Relaxed structures: Pd8Al21 with Co on 5 of 16 Pd sites and Ga on 21 of 42 Al sites

The cell and atoms relaxed within their starting symmetry. The learned potential PET-MAD chose the sites of any additives.

The crystal (Al21Co5Ga21Pd11), relaxed in r2SCAN:
58
Lattice="10.4366 0.0694 -0.01 -5.109 9.136 0.0142 -2.6724 -4.5934 9.0324" pbc="T T T"
Ga 7.237 2.21 0.007
Al -0.025 3.052 0.117
Ga 2.021 6.141 0.347
Pd 2.789 8.719 0.342
Ga 5.305 0.251 0.645
Pd 4.85 2.773 1.037
Ga 2.417 3.631 1.387
Al 6.29 4.964 1.456
Al -0.216 5.654 1.49
Al 4.202 6.909 1.621
Pd -1.88 3.615 1.702
Al -3.544 7.888 1.896
Al -1.495 1.083 2.029
Pd 1.069 1.313 1.975
Pd 4.067 -1.258 2.54
Al 6.72 -1.195 2.496
Ga 3.521 1.229 2.708
Co 1.99 5.545 2.804
Ga 6.352 2.286 2.999
Al 4.2 4.488 3.138
Al 0.435 3.586 3.15
Ga -2.363 5.672 3.215
Co -4.726 6.391 3.455
Ga -0.055 -0.35 3.94
Pd 7.773 0.455 4.158
Ga -1.897 3.039 4.27
Al 0.232 6.171 4.316
Ga 3.324 6.909 4.382
Ga 5.222 0.004 4.512
Al 2.544 -1.336 4.698
Ga 1.627 1.734 4.672
Ga -4.193 4.391 4.828
Pd 4.374 2.494 4.873
Ga 2.374 4.384 5.088
Co 0.082 3.57 5.597
Al 0.195 -2.412 5.892
Ga -1.691 5.276 5.861
Al -0.935 1.255 5.951
Co 1.15 -0.104 6.219
Ga -3.821 1.989 6.185
Al 7.137 -0.745 6.398
Pd 4.714 -1.601 6.476
Al 3.436 0.74 6.506
Pd -2.11 -2.976 7.036
Al -6.084 3.801 6.999
Al 0.805 5.347 7.118
Al 1.228 2.533 7.411
Pd -3.745 4.783 7.39
Al 2.355 -1.945 7.469
Al -1.588 3.26 7.581
Ga -0.767 -0.638 7.664
Co -2.652 0.966 8.013
Ga 5.45 0.252 8.374
Ga 1.649 0.274 8.633
Pd 3.529 2.167 8.655
Al -0.173 -3.081 8.865
Ga -4.252 2.765 8.975
Ga 2.656 4.604 9.026
